Relaxed structures: P3121 Se(10-10) on I-42d CuAlS2(101)

3 cells of Se(10-10) on 2 of CuAlS2(101), with [1-213] along [11-1]; the film is strained by −0.7% and −4.4% in the plane and +4.0% along its normal. The learned potential PET-MAD placed the film on the substrate, for up to three pairs of terminations. DFT then relaxed up to 6 Å on each side of the interface, with the rest of the substrate held and the rest of the film rigid, and the same atoms of each slab alone.

The interface (Al16Cu16S32Se54), relaxed in r2SCAN+rVV10:
118
Lattice="-2.6386 5.8518 0 -7.9158 -5.8518 0 0 0 56" pbc="T T F"
S -6.588 -4.226 7.42
S -3.95 1.626 7.42
S -6.609 -0.674 8.352
S -1.332 -0.674 8.352
Al -5.691 -2.648 8.578
Al -3.052 3.203 8.578
Al -7.905 -4.879 9.058
Al -5.266 0.973 9.058
S -9.143 -3.061 9.761
S -6.504 2.791 9.761
Cu -7.759 -1.277 10.22
Cu -2.482 -1.278 10.22
S -9.264 0.417 10.874
S -3.987 0.417 10.874
Cu -5.319 -3.644 11.424
Cu -2.68 2.208 11.424
S -6.584 -1.848 12.101
S -3.945 4.004 12.101
Al -5.277 -0.097 12.648
Al -2.639 5.755 12.648
S -6.562 1.663 13.237
S -1.285 1.663 13.237
Al -7.916 -2.428 13.826
Al -5.277 3.424 13.826
S -9.235 -0.683 14.384
S -3.958 -0.683 14.384
Cu -7.916 1.093 15.003
Cu -2.639 1.093 15.003
S -6.631 -2.999 15.592
S -3.993 2.853 15.592
Cu -5.277 -1.238 16.181
Cu -2.639 4.614 16.181
S -6.597 0.538 16.801
S -1.319 0.538 16.801
Al -7.916 -3.569 17.358
Al -5.277 2.283 17.358
S -9.2 -1.809 17.947
S -3.923 -1.809 17.947
Al -7.916 -0.048 18.536
Al -2.639 -0.048 18.536
S -6.596 -4.156 19.094
S -3.958 1.696 19.094
Cu -5.277 -2.38 19.714
Cu -2.639 3.472 19.714
S -6.631 -0.63 20.302
S -1.344 -0.614 20.299
Cu -7.906 -4.713 20.909
Cu -5.261 1.114 20.892
S -6.572 2.908 21.465
S -1.332 2.902 21.516
Al -7.917 -1.22 22.061
Al -2.628 -1.212 22.059
S -9.15 0.581 22.643
S -3.918 0.55 22.655
Al -5.178 -3.522 23.252
Al -2.584 2.28 23.317
S -6.527 -1.744 23.791
S -3.906 4.088 23.781
Cu -0.28 0.29 24.047
Cu -5.447 0.239 24.28
Cu -7.876 -2.972 24.964
S -6.8 1.798 25.115
S -1.654 1.59 25.205
Cu -5.228 3.291 25.382
Se -4.599 0.089 26.785
Se -6.527 -3.757 27.136
Se -2.426 4.643 27.24
Se -4.506 3.515 27.622
Se -6.66 -0.495 27.892
Se -8.458 -4.102 28.476
Se -3.149 -0.593 28.567
Se -7.397 1.584 28.716
Se -9.147 -1.946 29.145
Se -5.447 -1.551 31.104
Se -9.798 0.553 31.128
Se -3.716 2.341 31.113
Se -1.346 -0.211 31.95
Se -7.544 -2.213 32.009
Se -5.795 1.669 32.011
Se -3.999 -2.125 32.886
Se -8.397 -0.174 32.886
Se -2.24 1.776 32.886
Se -6.324 -3.427 34.996
Se -4.565 0.474 34.996
Se -2.806 4.375 34.996
Se -8.391 -4.133 35.885
Se -6.632 -0.231 35.885
Se -4.873 3.67 35.885
Se -9.277 -2.125 36.77
Se -3.12 -0.174 36.77
Se -7.518 1.776 36.77
Se -5.445 -1.477 38.879
Se -9.842 0.474 38.879
Se -3.686 2.425 38.879
Se -7.511 -2.182 39.768
Se -1.355 -0.231 39.768
Se -5.752 1.719 39.768
Se -3.999 -2.125 40.653
Se -8.397 -0.174 40.653
Se -2.24 1.776 40.653
Se -6.324 -3.427 42.762
Se -4.565 0.474 42.762
Se -2.806 4.375 42.762
Se -8.391 -4.133 43.651
Se -6.632 -0.231 43.651
Se -4.873 3.67 43.651
Se -9.28 -2.124 44.52
Se -3.124 -0.173 44.52
Se -7.521 1.777 44.52
Se -7.346 -5.312 46.797
Se -5.587 -1.411 46.797
Se -3.828 2.49 46.797
Se -7.648 -2.099 47.726
Se -1.491 -0.148 47.726
Se -5.889 1.802 47.726
Se -4.148 -2.05 48.551
Se -8.546 -0.1 48.551
Se -2.389 1.851 48.551

The strained slab of P3121 Se(10-10) alone (Se54), relaxed in r2SCAN+rVV10:
54
Lattice="-2.6386 5.8518 0 -7.9158 -5.8518 0 0 0 34.56" pbc="T T F"
Se -6.203 -3.6 6.574
Se -4.444 0.302 6.575
Se -2.684 4.203 6.574
Se -8.292 -4.265 7.438
Se -6.532 -0.364 7.438
Se -4.773 3.538 7.437
Se -9.17 -2.251 8.343
Se -3.013 -0.301 8.343
Se -7.411 1.649 8.343
Se -5.456 -1.541 10.562
Se -9.854 0.41 10.563
Se -3.697 2.36 10.563
Se -7.544 -2.233 11.452
Se -1.387 -0.283 11.452
Se -5.785 1.668 11.452
Se -4.011 -2.151 12.338
Se -8.409 -0.201 12.338
Se -2.252 1.75 12.338
Se -6.337 -3.453 14.448
Se -4.577 0.448 14.448
Se -2.818 4.349 14.448
Se -8.403 -4.159 15.337
Se -6.644 -0.258 15.337
Se -4.885 3.643 15.337
Se -9.289 -2.151 16.222
Se -3.132 -0.201 16.222
Se -7.53 1.75 16.222
Se -5.457 -1.503 18.331
Se -9.855 0.448 18.331
Se -3.698 2.398 18.331
Se -7.524 -2.208 19.22
Se -1.367 -0.258 19.22
Se -5.765 1.693 19.22
Se -4.011 -2.151 20.105
Se -8.409 -0.201 20.105
Se -2.252 1.75 20.105
Se -6.337 -3.453 22.214
Se -4.577 0.448 22.214
Se -2.818 4.349 22.214
Se -8.403 -4.159 23.103
Se -6.644 -0.258 23.103
Se -4.885 3.643 23.103
Se -9.292 -2.15 23.972
Se -3.136 -0.2 23.972
Se -7.533 1.751 23.972
Se -7.359 -5.338 26.249
Se -5.599 -1.437 26.249
Se -3.84 2.464 26.249
Se -7.66 -2.125 27.178
Se -1.503 -0.175 27.178
Se -5.901 1.776 27.178
Se -4.16 -2.076 28.003
Se -8.558 -0.126 28.003
Se -2.401 1.825 28.003

The interface (Al16Cu16S32Se54), relaxed in r2SCAN+rVV10:
118
Lattice="-2.6386 5.8518 0 -7.9158 -5.8518 0 0 0 56" pbc="T T F"
S -9.568 -1.872 7.372
S -4.291 -1.872 7.372
Cu -8.013 -3.168 7.981
Cu -5.374 2.683 7.981
Cu -8.242 -0.597 8.61
Cu -2.965 -0.597 8.61
S -6.486 -4.327 8.911
S -3.848 1.525 8.911
Al -5.192 -2.464 9.314
Al -2.554 3.387 9.314
S -6.527 -0.74 10.028
S -1.249 -0.739 10.028
Al -7.925 -4.789 10.609
Al -5.286 1.062 10.609
S -6.608 2.801 11.167
S -1.331 2.801 11.167
Cu -7.917 -1.281 11.771
Cu -2.64 -1.281 11.771
S -9.27 0.474 12.366
S -3.993 0.474 12.366
Cu -5.277 -3.618 12.955
Cu -2.639 2.234 12.955
S -6.596 -1.842 13.575
S -3.958 4.01 13.575
Al -5.277 -0.097 14.132
Al -2.639 5.755 14.132
S -6.562 1.663 14.721
S -1.285 1.663 14.721
Al -7.916 -2.428 15.31
Al -5.277 3.424 15.31
S -9.235 -0.683 15.868
S -3.958 -0.683 15.868
Cu -7.916 1.093 16.487
Cu -2.639 1.093 16.487
S -6.631 -2.999 17.076
S -3.993 2.853 17.076
Cu -5.277 -1.238 17.665
Cu -2.639 4.614 17.665
S -6.597 0.538 18.285
S -1.319 0.538 18.285
Al -7.916 -3.569 18.843
Al -5.277 2.283 18.843
S -9.2 -1.809 19.431
S -3.923 -1.809 19.431
Al -2.628 -0.053 20.023
Al -7.918 -0.039 20.017
S -6.595 -4.148 20.581
S -3.94 1.703 20.573
Cu -5.289 -2.36 21.201
Cu -2.617 3.469 21.249
S -6.621 -0.579 21.764
S -1.335 -0.6 21.787
Cu -7.826 -4.757 22.432
Cu -5.228 1.149 22.408
S -6.56 2.935 22.948
S -9.113 -2.917 22.959
Al -7.889 -1.072 23.581
Al -2.634 -1.131 23.579
Al -3.013 2.517 24.14
S -3.965 0.551 24.213
S -9.216 0.599 24.284
Al -5.416 -3.377 24.553
S -6.509 -1.593 25.214
S -3.991 4.081 25.266
Se -4.395 -2.962 27.014
Se -2.253 1.382 27.324
Se -8.825 -1.001 27.401
Se -4.314 0.355 27.861
Se -6.448 -3.66 28.142
Se -2.911 4.485 28.589
Se -5.526 2.102 28.729
Se -7.149 -1.561 28.978
Se -0.977 0.787 29.256
Se -3.427 -0.698 31.231
Se -7.803 1.242 31.217
Se -1.618 3.326 31.249
Se -7.268 -5.264 32.112
Se -5.502 -1.374 32.133
Se -3.723 2.575 32.067
Se -8.117 -3.231 33.006
Se -1.96 -1.281 33.006
Se -6.358 0.67 33.006
Se -4.285 -2.583 35.115
Se -8.683 -0.632 35.115
Se -2.526 1.318 35.115
Se -6.352 -3.288 36.004
Se -4.593 0.613 36.004
Se -2.834 4.514 36.004
Se -7.238 -1.281 36.889
Se -1.081 0.67 36.889
Se -5.479 2.62 36.889
Se -3.406 -0.632 38.998
Se -7.803 1.318 38.998
Se -1.647 3.269 38.998
Se -7.232 -5.239 39.887
Se -5.473 -1.338 39.887
Se -3.713 2.563 39.887
Se -8.117 -3.231 40.772
Se -1.96 -1.281 40.772
Se -6.358 0.67 40.772
Se -4.285 -2.583 42.881
Se -8.683 -0.632 42.881
Se -2.526 1.318 42.881
Se -6.352 -3.288 43.77
Se -4.593 0.613 43.77
Se -2.834 4.514 43.77
Se -7.241 -1.28 44.64
Se -1.085 0.671 44.64
Se -5.482 2.621 44.64
Se -3.548 -0.567 46.916
Se -7.946 1.384 46.916
Se -1.789 3.335 46.916
Se -7.368 -5.156 47.845
Se -5.609 -1.255 47.845
Se -3.85 2.646 47.845
Se -8.266 -3.157 48.671
Se -2.109 -1.206 48.671
Se -6.507 0.744 48.671
